Relaxed structures from a DFT study of Mo on S's site in free-standing monolayer MoS2 (2H) under 2% biaxial tension

They can include metastable forms and reference structures, such as a clean host or a free molecule. Learned potentials proposed many of the starting structures, and made any amorphous part.

A slab (Mo37S71, charge +1, net moment 5 μB), relaxed in r2SCAN+rVV10:
108
Lattice="19.4144 0 0 -9.7072 16.8134 0 0 0 19" pbc="T T F"
S 0 1.867 7.59
S 3.252 1.88 7.624
S 16.167 1.881 7.627
S -1.636 4.673 7.627
S 1.637 4.677 7.623
S -8.094 15.861 7.626
S 8.095 15.861 7.627
S 6.474 1.877 7.691
S 9.708 1.874 7.701
S 12.943 1.877 7.691
S 4.862 4.674 7.691
S 8.092 4.674 7.705
S 11.324 4.674 7.705
S 14.554 4.674 7.692
S -3.244 7.468 7.691
S 0 7.477 7.674
S 3.245 7.469 7.69
S 6.477 7.472 7.705
S 9.708 7.472 7.71
S 12.939 7.472 7.705
S -4.859 10.271 7.701
S -1.621 10.273 7.69
S 1.622 10.273 7.69
S 4.86 10.271 7.701
S 8.092 10.271 7.705
S 11.324 10.271 7.705
S -6.478 13.071 7.691
S -3.238 13.074 7.691
S 0.001 13.077 7.691
S 3.239 13.074 7.69
S 6.48 13.071 7.691
S 9.708 13.068 7.691
S -4.849 15.876 7.674
S -1.616 15.883 7.691
S 1.618 15.883 7.691
S 4.851 15.877 7.675
Mo 0.001 0.027 9.118
Mo -1.592 2.788 9.119
Mo 1.596 2.789 9.112
Mo 3.208 0.016 9.174
Mo 6.465 0.005 9.221
Mo 9.708 0.002 9.231
Mo 12.951 0.005 9.221
Mo 16.208 0.016 9.176
Mo 4.839 2.803 9.217
Mo 8.086 2.804 9.238
Mo 11.33 2.804 9.238
Mo 14.578 2.803 9.217
Mo -3.228 5.589 9.217
Mo 0.001 5.571 9.174
Mo 3.23 5.59 9.216
Mo 6.471 5.603 9.24
Mo 9.708 5.604 9.246
Mo 12.945 5.603 9.24
Mo -4.852 8.401 9.238
Mo -1.619 8.397 9.221
Mo 1.62 8.397 9.22
Mo 4.854 8.401 9.238
Mo 8.09 8.406 9.246
Mo 11.326 8.406 9.246
Mo -6.475 11.211 9.238
Mo -3.237 11.207 9.231
Mo 0.001 11.205 9.226
Mo 3.239 11.207 9.23
Mo 6.476 11.211 9.238
Mo 9.708 11.21 9.24
Mo -8.098 14.024 9.218
Mo -4.862 14.014 9.221
Mo -1.62 14.013 9.226
Mo 1.622 14.013 9.226
Mo 4.863 14.014 9.221
Mo 8.099 14.024 9.217
S 3.144 1.863 10.713
S 16.27 1.863 10.714
S -1.567 4.594 10.714
S 1.568 4.593 10.712
S 0.001 7.436 10.736
S -4.885 15.897 10.736
S 4.886 15.897 10.737
S -8.129 15.961 10.714
S 8.131 15.959 10.714
S 6.452 1.867 10.762
S 9.708 1.866 10.772
S 12.964 1.867 10.762
S 4.841 4.662 10.761
S 8.086 4.667 10.779
S 11.33 4.667 10.779
S 14.575 4.662 10.763
S -3.224 7.455 10.762
S 3.225 7.455 10.761
S 6.468 7.47 10.779
S 9.708 7.472 10.784
S 12.948 7.47 10.779
S -4.851 10.275 10.772
S -1.615 10.266 10.761
S 1.617 10.266 10.761
S 4.853 10.275 10.771
S 8.09 10.279 10.779
S 11.326 10.279 10.779
S -6.48 13.095 10.762
S -3.242 13.082 10.761
S 0.001 13.077 10.761
S 3.243 13.082 10.761
S 6.481 13.095 10.762
S 9.708 13.092 10.762
S -1.626 15.882 10.761
S 1.627 15.882 10.761
Mo 0.031 1.878 11.41

A slab (Mo37S71, charge +1, net moment 3 μB), relaxed in HSE06:
108
Lattice="19.28 0 0 -9.64 16.697 0 0 0 19" pbc="T T F"
S 0 1.847 7.738
S 3.256 1.827 7.771
S 16.024 1.827 7.77
S 6.435 1.86 7.844
S 12.845 1.86 7.844
S 4.828 4.645 7.843
S 14.453 4.645 7.843
S -1.62 4.689 7.78
S 1.621 4.69 7.779
S -3.23 7.423 7.847
S 3.23 7.424 7.846
S 0 7.451 7.824
S -1.612 10.208 7.846
S 1.612 10.209 7.845
S -6.435 12.983 7.848
S -3.214 12.982 7.847
S 0 12.987 7.846
S 3.214 12.982 7.846
S 6.435 12.983 7.847
S 9.64 12.98 7.848
S -8.048 15.756 7.8
S -4.808 15.756 7.83
S -1.603 15.77 7.845
S 1.603 15.77 7.845
S 4.808 15.755 7.829
S 8.048 15.756 7.799
S 9.64 1.86 7.854
S 8.037 4.641 7.858
S 11.244 4.641 7.858
S 6.433 7.423 7.859
S 9.64 7.422 7.862
S 12.847 7.423 7.859
S -4.828 10.204 7.856
S 4.828 10.204 7.855
S 8.037 10.202 7.86
S 11.244 10.202 7.86
Mo 1.609 2.783 9.232
Mo 17.672 2.782 9.231
Mo 0 0.035 9.298
Mo 3.202 0.002 9.328
Mo 16.077 0.002 9.328
Mo 0.001 5.573 9.317
Mo 6.424 0.001 9.367
Mo 9.64 0.001 9.377
Mo 12.856 0.001 9.367
Mo 4.809 2.779 9.357
Mo 8.031 2.784 9.383
Mo 11.249 2.784 9.383
Mo 14.471 2.779 9.357
Mo 3.217 5.562 9.365
Mo 6.427 5.565 9.384
Mo 9.64 5.567 9.39
Mo 12.854 5.565 9.384
Mo 16.064 5.561 9.366
Mo -1.61 8.348 9.367
Mo 1.611 8.348 9.367
Mo 4.824 8.35 9.385
Mo 8.035 8.349 9.391
Mo 11.245 8.349 9.391
Mo 14.456 8.349 9.385
Mo -3.216 11.131 9.379
Mo 0 11.13 9.374
Mo 3.217 11.131 9.378
Mo 6.432 11.135 9.385
Mo 9.64 11.134 9.387
Mo 12.849 11.135 9.385
Mo -4.825 13.913 9.37
Mo -1.608 13.914 9.374
Mo 1.608 13.914 9.374
Mo 4.825 13.913 9.37
Mo 8.043 13.926 9.369
Mo 11.237 13.926 9.369
S 3.137 1.838 10.849
S 16.142 1.838 10.848
S 6.409 1.854 10.898
S 9.64 1.853 10.91
S 12.871 1.853 10.898
S -1.549 4.578 10.862
S 1.552 4.58 10.861
S 4.813 4.626 10.896
S 8.031 4.636 10.915
S 11.249 4.635 10.915
S 14.467 4.626 10.896
S -3.209 7.412 10.9
S 0.001 7.409 10.876
S 3.21 7.413 10.9
S 6.426 7.419 10.917
S 9.64 7.421 10.921
S 12.854 7.419 10.917
S -4.821 10.208 10.912
S -1.606 10.2 10.902
S 1.607 10.2 10.902
S 4.822 10.208 10.912
S 8.034 10.208 10.918
S 11.246 10.208 10.918
S -6.435 13.002 10.903
S -3.217 12.99 10.903
S 0 12.987 10.902
S 3.217 12.99 10.903
S 6.435 13.002 10.903
S 9.64 13 10.906
S -8.064 15.836 10.856
S -4.839 15.777 10.88
S -1.612 15.771 10.902
S 1.612 15.771 10.902
S 4.838 15.777 10.88
S 8.063 15.835 10.856
Mo -0.002 2.42 11.262

A slab (Mo37S71, net moment 2 μB), relaxed in HSE06:
108
Lattice="19.28 0 0 -9.64 16.697 0 0 0 19" pbc="T T F"
S 3.258 1.847 7.844
S 16.023 1.847 7.844
S 0 1.869 7.758
S -7.973 15.739 7.827
S 7.974 15.74 7.828
S 6.44 1.862 7.916
S 9.64 1.859 7.931
S 12.84 1.862 7.916
S 4.826 4.647 7.92
S 8.036 4.646 7.94
S 11.244 4.646 7.939
S 14.454 4.647 7.92
S -1.607 4.664 7.865
S 1.607 4.664 7.866
S -3.218 7.418 7.935
S 0 7.436 7.918
S 3.218 7.418 7.935
S 6.429 7.426 7.947
S 12.851 7.426 7.946
S -4.823 10.199 7.945
S -1.608 10.201 7.937
S 1.609 10.201 7.937
S 4.824 10.2 7.946
S 8.035 10.206 7.948
S 11.245 10.206 7.948
S -6.429 12.977 7.928
S -3.207 12.974 7.929
S 0 12.978 7.932
S 3.208 12.974 7.93
S 6.43 12.977 7.929
S 9.64 12.988 7.924
S -4.78 15.75 7.891
S -1.595 15.763 7.922
S 1.595 15.763 7.922
S 4.781 15.75 7.892
S 9.64 7.427 7.95
Mo 0.001 0.022 9.253
Mo 1.593 2.747 9.318
Mo 17.687 2.748 9.319
Mo 3.236 0.006 9.38
Mo 6.435 -0.001 9.439
Mo 12.846 -0.001 9.439
Mo 16.045 0.007 9.381
Mo 4.815 2.782 9.427
Mo 14.466 2.783 9.427
Mo 3.203 5.545 9.442
Mo 16.076 5.546 9.441
Mo 0 5.555 9.413
Mo -8.036 13.939 9.433
Mo -4.817 13.914 9.445
Mo 4.818 13.915 9.446
Mo 8.037 13.94 9.434
Mo 9.64 -0.001 9.455
Mo 8.033 2.784 9.459
Mo 11.247 2.784 9.459
Mo 6.424 5.565 9.465
Mo 9.64 5.569 9.473
Mo 12.856 5.565 9.465
Mo -4.818 8.343 9.472
Mo -1.606 8.341 9.459
Mo 1.606 8.341 9.459
Mo 4.818 8.343 9.473
Mo 8.034 8.353 9.478
Mo 11.246 8.353 9.478
Mo -6.428 11.137 9.471
Mo -3.213 11.128 9.467
Mo 0 11.126 9.464
Mo 3.213 11.128 9.467
Mo 6.429 11.137 9.472
Mo 9.64 11.145 9.471
Mo -1.605 13.911 9.457
Mo 1.605 13.911 9.457
S 3.142 1.841 10.913
S 16.138 1.842 10.913
S -1.553 4.543 10.927
S 1.551 4.541 10.927
S -4.828 15.783 10.947
S 4.829 15.783 10.948
S -8.065 15.899 10.898
S 8.067 15.901 10.899
S 6.41 1.853 10.97
S 9.64 1.853 10.986
S 12.871 1.853 10.97
S 4.803 4.621 10.974
S 8.029 4.634 10.994
S 11.252 4.634 10.994
S 14.477 4.622 10.973
S -3.201 7.393 10.985
S 0 7.392 10.97
S 3.201 7.393 10.986
S 6.423 7.416 11.001
S 9.64 7.422 11.005
S 12.858 7.416 11.001
S -4.818 10.204 10.998
S -1.605 10.195 10.992
S 1.606 10.195 10.992
S 4.819 10.204 10.999
S 8.035 10.216 11.003
S 11.246 10.216 11.002
S -6.437 13.017 10.977
S -3.216 12.991 10.985
S 0 12.986 10.988
S 3.217 12.991 10.985
S 6.438 13.017 10.978
S 9.64 13.027 10.973
S -1.609 15.771 10.979
S 1.61 15.771 10.98
Mo 0.003 1.638 11.242

A slab (Mo37S71, net moment 4 μB), relaxed in HSE06:
108
Lattice="19.28 0 0 -9.64 16.697 0 0 0 19" pbc="T T F"
S 3.261 1.833 7.683
S 16.021 1.835 7.685
S 0 1.855 7.685
S -1.616 4.67 7.701
S 1.615 4.673 7.7
S -8.045 15.762 7.719
S -4.808 15.756 7.747
S 4.808 15.756 7.747
S 8.045 15.761 7.719
S 6.441 1.855 7.753
S 9.64 1.856 7.766
S 12.84 1.855 7.754
S 4.827 4.646 7.757
S 8.037 4.643 7.771
S 11.244 4.642 7.771
S 14.453 4.646 7.757
S -3.221 7.423 7.768
S 0 7.436 7.753
S 3.222 7.423 7.768
S 6.43 7.427 7.778
S 9.64 7.427 7.781
S 12.85 7.427 7.778
S -4.825 10.205 7.78
S -1.61 10.205 7.771
S 1.61 10.205 7.771
S 4.825 10.205 7.779
S 8.036 10.208 7.783
S 11.244 10.208 7.783
S -6.434 12.986 7.771
S -3.213 12.98 7.769
S 0 12.982 7.769
S 3.214 12.98 7.769
S 6.434 12.986 7.771
S 9.64 12.988 7.774
S -1.602 15.764 7.761
S 1.602 15.764 7.761
Mo -0.002 0.034 9.219
Mo 3.208 0.009 9.246
Mo 16.073 0.009 9.246
Mo 1.638 2.772 9.16
Mo 17.644 2.769 9.164
Mo 0 5.555 9.247
Mo 6.428 0 9.281
Mo 12.852 0 9.281
Mo 4.82 2.778 9.266
Mo 8.034 2.782 9.293
Mo 11.247 2.782 9.294
Mo 14.461 2.778 9.267
Mo 3.211 5.557 9.28
Mo 6.427 5.565 9.297
Mo 9.64 5.567 9.304
Mo 12.853 5.565 9.298
Mo 16.069 5.557 9.28
Mo -4.82 8.347 9.305
Mo -1.608 8.344 9.292
Mo 1.608 8.344 9.292
Mo 4.82 8.347 9.305
Mo 8.034 8.352 9.31
Mo 11.247 8.352 9.31
Mo -6.43 11.138 9.308
Mo -3.214 11.131 9.302
Mo 0 11.128 9.299
Mo 3.214 11.131 9.302
Mo 6.43 11.138 9.308
Mo 9.64 11.139 9.31
Mo -8.04 13.932 9.291
Mo -4.822 13.915 9.291
Mo -1.607 13.913 9.295
Mo 1.607 13.913 9.294
Mo 4.822 13.915 9.291
Mo 8.04 13.932 9.291
Mo 0 16.695 9.292
S 16.125 1.85 10.766
S 3.156 1.85 10.764
S 6.415 1.853 10.81
S 9.64 1.852 10.821
S 12.866 1.853 10.81
S -1.564 4.551 10.77
S 1.563 4.551 10.769
S 4.811 4.624 10.808
S 8.031 4.634 10.826
S 11.25 4.634 10.827
S 14.469 4.624 10.808
S -3.205 7.403 10.821
S 0 7.395 10.802
S 3.206 7.403 10.82
S 6.424 7.417 10.833
S 9.64 7.42 10.837
S 12.856 7.417 10.833
S -4.819 10.206 10.833
S -1.606 10.197 10.826
S 1.606 10.197 10.826
S 4.82 10.206 10.833
S 8.033 10.21 10.838
S 11.247 10.21 10.838
S -6.433 13.007 10.825
S -3.216 12.991 10.824
S 0 12.987 10.824
S 3.216 12.991 10.824
S 6.433 13.007 10.825
S 9.64 13.008 10.828
S -8.059 15.85 10.78
S -4.835 15.783 10.797
S -1.611 15.771 10.818
S 1.611 15.771 10.818
S 4.836 15.783 10.797
S 8.058 15.849 10.78
Mo 0.008 2.183 11.317

A slab (Mo37S71, charge -1, net moment 3 μB), relaxed in r2SCAN+rVV10:
108
Lattice="19.4144 0 0 -9.7072 16.8134 0 0 0 19" pbc="T T F"
S 3.28 1.844 7.798
S 16.135 1.845 7.796
S 0 1.867 7.77
S -1.62 4.721 7.797
S 1.62 4.72 7.799
S -8.046 15.851 7.799
S 8.048 15.851 7.798
S 6.483 1.867 7.876
S 9.707 1.867 7.892
S 12.931 1.866 7.874
S 4.858 4.673 7.87
S 8.091 4.67 7.893
S 11.323 4.67 7.892
S 14.556 4.673 7.867
S -3.24 7.484 7.875
S 0.001 7.506 7.858
S 3.241 7.483 7.877
S 6.472 7.474 7.894
S 9.707 7.472 7.899
S 12.942 7.475 7.893
S -4.853 10.275 7.893
S -1.618 10.284 7.885
S 1.619 10.284 7.886
S 4.854 10.274 7.893
S 8.088 10.273 7.894
S 11.326 10.274 7.894
S -6.464 13.066 7.877
S -3.227 13.071 7.886
S 0 13.076 7.889
S 3.229 13.071 7.885
S 6.465 13.067 7.876
S 9.708 13.071 7.87
S -4.824 15.861 7.858
S -1.609 15.875 7.885
S 1.61 15.875 7.884
S 4.825 15.861 7.857
Mo 1.629 2.808 9.271
Mo 17.785 2.809 9.27
Mo 9.708 16.8 9.271
Mo 4.845 2.795 9.39
Mo 8.087 2.799 9.426
Mo 11.328 2.799 9.424
Mo 14.569 2.796 9.387
Mo -3.226 5.6 9.387
Mo -0.001 5.613 9.359
Mo 3.226 5.599 9.39
Mo 6.466 5.601 9.422
Mo 9.707 5.602 9.431
Mo 12.948 5.601 9.42
Mo -4.85 8.406 9.425
Mo -1.617 8.411 9.411
Mo 1.617 8.411 9.411
Mo 4.85 8.406 9.426
Mo 8.088 8.407 9.432
Mo 11.326 8.407 9.432
Mo -6.47 11.212 9.426
Mo -3.233 11.209 9.426
Mo 0.001 11.21 9.425
Mo 3.234 11.21 9.427
Mo 6.47 11.212 9.426
Mo 9.707 11.214 9.422
Mo -8.087 14.021 9.39
Mo -4.848 14.009 9.411
Mo -1.616 14.01 9.425
Mo 1.617 14.01 9.424
Mo 4.85 14.009 9.41
Mo 8.088 14.021 9.389
Mo -6.462 16.808 9.359
Mo -3.232 16.81 9.411
Mo 0.001 16.811 9.425
Mo 3.233 16.81 9.409
Mo 6.465 16.809 9.358
S 3.142 1.861 10.883
S 6.448 1.865 10.946
S 12.968 1.865 10.944
S 16.273 1.863 10.882
S -1.567 4.591 10.883
S 1.565 4.59 10.883
S 4.829 4.656 10.935
S 14.585 4.656 10.933
S -3.222 7.452 10.945
S 0 7.454 10.929
S 3.222 7.453 10.946
S -6.48 13.098 10.947
S 6.481 13.099 10.946
S 9.708 13.105 10.936
S -4.868 15.887 10.929
S 4.87 15.888 10.927
S -8.13 15.964 10.884
S 8.132 15.964 10.883
S 9.708 1.865 10.962
S 8.082 4.666 10.962
S 11.333 4.666 10.961
S 6.464 7.467 10.963
S 9.708 7.472 10.968
S 12.95 7.467 10.961
S -4.851 10.275 10.962
S -1.616 10.27 10.958
S 1.617 10.27 10.958
S 4.852 10.276 10.963
S 8.09 10.283 10.963
S 11.325 10.283 10.963
S -3.238 13.08 10.958
S 0.001 13.077 10.962
S 3.239 13.081 10.958
S -1.622 15.88 10.958
S 1.624 15.88 10.957
Mo -0.004 1.869 11.23

A slab (Mo37S71, charge -2, net moment 2 μB), relaxed in r2SCAN+rVV10:
108
Lattice="19.4144 0 0 -9.7072 16.8134 0 0 0 19" pbc="T T F"
S 3.42 1.77 7.857
S 15.995 1.77 7.857
S 6.556 1.83 7.976
S 9.707 1.843 8
S 12.859 1.83 7.976
S 4.872 4.687 8.014
S 8.1 4.682 8.013
S 11.314 4.682 8.013
S 14.543 4.687 8.014
S -1.63 4.751 7.999
S 1.63 4.751 7.999
S 6.479 7.502 8.045
S 9.707 7.504 8.042
S 12.936 7.502 8.045
S 0 13.045 8.049
S -3.228 13.053 8.048
S 3.228 13.053 8.048
S -4.81 15.833 8.011
S -1.598 15.836 8.014
S 1.598 15.836 8.014
S 4.81 15.833 8.011
S -8.09 15.916 8.024
S 8.091 15.916 8.024
S 0 1.968 8.1
S -3.247 7.495 8.06
S 0 7.497 8.075
S 3.247 7.495 8.06
S -4.861 10.29 8.066
S -1.62 10.268 8.069
S 1.62 10.268 8.069
S 4.862 10.29 8.066
S 8.095 10.309 8.062
S 11.32 10.309 8.062
S -6.48 13.095 8.054
S 6.48 13.095 8.054
S 9.707 13.121 8.065
Mo 1.929 2.812 9.406
Mo 17.486 2.812 9.406
Mo 3.295 0.003 9.521
Mo 16.119 0.003 9.521
Mo 0 0.067 9.547
Mo 4.951 2.756 9.492
Mo 8.116 2.79 9.535
Mo 11.299 2.79 9.535
Mo 14.464 2.756 9.492
Mo -3.194 16.791 9.54
Mo 0 16.79 9.55
Mo 3.195 16.791 9.54
Mo 0 5.643 9.6
Mo 3.248 5.612 9.564
Mo 6.488 5.611 9.552
Mo 9.707 5.615 9.555
Mo 12.927 5.611 9.552
Mo 16.167 5.612 9.564
Mo -1.624 8.413 9.608
Mo 1.624 8.413 9.608
Mo 4.864 8.418 9.594
Mo 8.095 8.429 9.585
Mo 11.32 8.429 9.585
Mo 14.551 8.418 9.594
Mo -6.478 11.235 9.598
Mo -3.235 11.208 9.6
Mo 0 11.199 9.602
Mo 3.235 11.208 9.6
Mo 6.478 11.235 9.598
Mo 9.707 11.247 9.598
Mo -4.838 14.002 9.576
Mo -1.61 13.992 9.577
Mo 1.61 13.992 9.577
Mo 4.838 14.002 9.576
Mo -8.083 14.063 9.582
Mo 8.083 14.063 9.582
Mo 0 2.622 10.884
S 3.344 1.848 11.045
S 16.071 1.848 11.045
S 6.52 1.848 11.069
S 12.895 1.848 11.069
S 9.707 1.854 11.08
S -1.613 4.598 11.106
S 1.613 4.598 11.106
S 4.885 4.632 11.055
S 14.53 4.632 11.055
S 8.098 4.662 11.08
S 11.317 4.662 11.08
S -3.252 7.459 11.124
S 0 7.485 11.143
S 3.253 7.459 11.124
S 6.485 7.466 11.11
S 9.707 7.476 11.108
S 12.93 7.466 11.11
S -4.864 10.286 11.132
S -1.623 10.275 11.142
S 1.623 10.275 11.142
S 4.864 10.286 11.132
S 8.095 10.298 11.129
S 11.32 10.298 11.129
S -6.474 13.117 11.124
S -3.229 13.079 11.124
S 0 13.072 11.125
S 3.229 13.079 11.124
S 6.474 13.117 11.124
S 9.707 13.142 11.12
S -4.824 15.882 11.081
S -1.605 15.868 11.097
S 1.605 15.868 11.097
S 4.825 15.883 11.081
S -8.091 16 11.09
S 8.091 16 11.09

A slab (Mo37S71, charge -2), relaxed in r2SCAN+rVV10:
108
Lattice="19.4144 0 0 -9.7072 16.8134 0 0 0 19" pbc="T T F"
S 3.484 1.753 7.837
S 15.932 1.755 7.839
S 6.591 1.821 7.989
S 9.708 1.84 8.021
S 12.825 1.822 7.989
S 4.885 4.695 8.031
S 8.107 4.686 8.035
S 11.307 4.687 8.035
S 14.527 4.696 8.031
S -1.658 4.782 7.976
S 1.655 4.78 7.977
S -4.797 15.826 8.037
S -1.591 15.828 8.037
S 1.592 15.829 8.037
S 4.799 15.827 8.037
S -3.256 7.512 8.073
S 0 7.521 8.079
S 3.256 7.511 8.073
S 6.484 7.509 8.07
S 9.707 7.511 8.069
S 12.929 7.509 8.07
S -4.864 10.294 8.094
S -1.622 10.277 8.089
S 1.622 10.277 8.089
S 4.864 10.293 8.094
S 8.095 10.313 8.092
S 11.319 10.313 8.092
S 0.001 13.045 8.074
S -6.476 13.092 8.083
S -3.226 13.051 8.076
S 3.227 13.051 8.076
S 6.476 13.092 8.083
S 9.707 13.123 8.101
S -8.089 15.911 8.063
S 8.09 15.911 8.063
S 0.001 1.989 8.295
Mo 2.035 2.837 9.354
Mo 17.383 2.84 9.355
Mo 3.314 0.01 9.538
Mo 16.102 0.012 9.539
Mo 4.989 2.746 9.498
Mo 14.426 2.748 9.498
Mo 0.001 0.012 9.616
Mo 8.126 2.791 9.557
Mo 11.289 2.791 9.557
Mo -3.246 5.634 9.57
Mo -0.002 5.643 9.576
Mo 3.244 5.633 9.57
Mo 6.495 5.615 9.57
Mo 9.707 5.62 9.579
Mo 12.919 5.616 9.57
Mo -1.628 8.418 9.619
Mo 1.628 8.418 9.619
Mo 4.865 8.42 9.619
Mo 8.096 8.433 9.613
Mo 11.318 8.433 9.612
Mo 14.549 8.421 9.618
Mo -6.478 11.236 9.628
Mo -3.233 11.208 9.626
Mo 0 11.2 9.624
Mo 3.234 11.208 9.626
Mo 6.478 11.235 9.628
Mo 9.707 11.249 9.629
Mo -4.834 13.999 9.605
Mo -1.607 13.99 9.604
Mo 1.608 13.991 9.604
Mo 4.835 13.999 9.605
Mo -8.071 14.057 9.615
Mo 8.071 14.057 9.615
Mo -3.179 16.79 9.561
Mo 0.001 16.787 9.574
Mo 3.181 16.791 9.561
Mo 0.003 2.628 10.649
S 3.37 1.865 11.045
S 16.046 1.866 11.044
S 6.538 1.846 11.091
S 12.878 1.847 11.091
S 9.708 1.853 11.105
S -1.59 4.578 11.085
S 1.585 4.577 11.085
S 4.883 4.634 11.054
S 14.53 4.635 11.055
S 8.099 4.665 11.102
S 11.315 4.665 11.102
S -3.249 7.463 11.142
S -0.001 7.475 11.133
S 3.249 7.462 11.143
S 6.486 7.466 11.133
S 9.707 7.478 11.136
S 12.928 7.466 11.133
S 0.001 13.068 11.15
S 9.707 13.143 11.149
S -4.813 15.887 11.101
S -1.6 15.865 11.123
S 1.602 15.865 11.123
S 4.815 15.888 11.101
S -8.063 15.987 11.129
S 8.064 15.988 11.129
S -4.862 10.286 11.158
S -1.622 10.271 11.163
S 1.622 10.271 11.163
S 4.862 10.285 11.158
S 8.095 10.299 11.159
S 11.319 10.299 11.159
S -6.466 13.113 11.156
S -3.225 13.077 11.151
S 3.226 13.077 11.151
S 6.467 13.113 11.156

A slab (Mo37S71, charge -2, net moment 4 μB), relaxed in r2SCAN+rVV10:
108
Lattice="19.4144 0 0 -9.7072 16.8134 0 0 0 19" pbc="T T F"
S 3.282 1.846 7.803
S 16.133 1.845 7.803
S -0.001 1.867 7.775
S -1.619 4.721 7.807
S 1.62 4.72 7.805
S -8.045 15.852 7.807
S 8.046 15.851 7.805
S 6.483 1.867 7.89
S 9.706 1.868 7.908
S 12.932 1.867 7.889
S 4.858 4.671 7.883
S 8.093 4.67 7.908
S 11.323 4.67 7.908
S 14.556 4.671 7.883
S -3.241 7.482 7.89
S 0 7.505 7.871
S 3.242 7.482 7.89
S 6.473 7.475 7.909
S 9.707 7.472 7.915
S 12.943 7.473 7.91
S -4.854 10.273 7.909
S -1.618 10.282 7.902
S 1.619 10.284 7.901
S 4.853 10.273 7.909
S 8.089 10.274 7.909
S 11.325 10.275 7.91
S -6.464 13.067 7.89
S -3.23 13.072 7.901
S -0.001 13.075 7.905
S 3.229 13.071 7.901
S 6.464 13.067 7.89
S 9.707 13.072 7.882
S -4.824 15.861 7.87
S -1.608 15.875 7.901
S 1.609 15.876 7.901
S 4.824 15.861 7.868
Mo 1.631 2.808 9.273
Mo 17.784 2.806 9.273
Mo 9.706 16.801 9.274
Mo 3.244 0.002 9.367
Mo 9.707 -0.001 9.439
Mo 16.172 -0.001 9.365
Mo 4.84 2.791 9.398
Mo 8.085 2.8 9.438
Mo 11.329 2.799 9.438
Mo 14.572 2.793 9.398
Mo -3.223 5.597 9.399
Mo 0.003 5.61 9.367
Mo 3.221 5.597 9.399
Mo 6.466 5.6 9.433
Mo 9.708 5.602 9.445
Mo 12.95 5.598 9.434
Mo -4.849 8.403 9.439
Mo -1.617 8.407 9.423
Mo 1.617 8.408 9.423
Mo 4.85 8.403 9.438
Mo 8.088 8.408 9.445
Mo 11.327 8.408 9.446
Mo -6.471 11.214 9.439
Mo -3.234 11.209 9.44
Mo 0 11.208 9.438
Mo 3.235 11.209 9.439
Mo 6.47 11.214 9.439
Mo 9.706 11.219 9.434
Mo -8.089 14.023 9.399
Mo -4.852 14.011 9.423
Mo -1.617 14.01 9.438
Mo 1.617 14.01 9.437
Mo 4.852 14.011 9.422
Mo 8.088 14.023 9.399
Mo -3.234 16.811 9.422
Mo 3.235 16.811 9.422
S 3.137 1.863 10.89
S 16.277 1.862 10.89
S -1.561 4.585 10.889
S 1.564 4.586 10.889
S 4.826 4.653 10.941
S 14.588 4.652 10.943
S 0 7.449 10.937
S 9.706 13.11 10.944
S -4.872 15.889 10.937
S 4.872 15.889 10.937
S -8.133 15.971 10.889
S 8.133 15.97 10.889
S 6.444 1.866 10.955
S 9.706 1.866 10.972
S 12.97 1.865 10.955
S 8.082 4.666 10.973
S 11.334 4.666 10.973
S -3.221 7.449 10.956
S 3.222 7.449 10.955
S 6.464 7.467 10.972
S 9.707 7.472 10.978
S 12.952 7.465 10.972
S -4.853 10.274 10.973
S -1.616 10.267 10.968
S 1.617 10.268 10.968
S 4.852 10.273 10.972
S 8.091 10.285 10.973
S 11.323 10.286 10.972
S -6.483 13.101 10.956
S -3.241 13.082 10.968
S -0.001 13.075 10.972
S 3.242 13.081 10.967
S 6.482 13.101 10.955
S -1.623 15.881 10.968
S 1.624 15.882 10.967
Mo -0.003 1.862 11.225
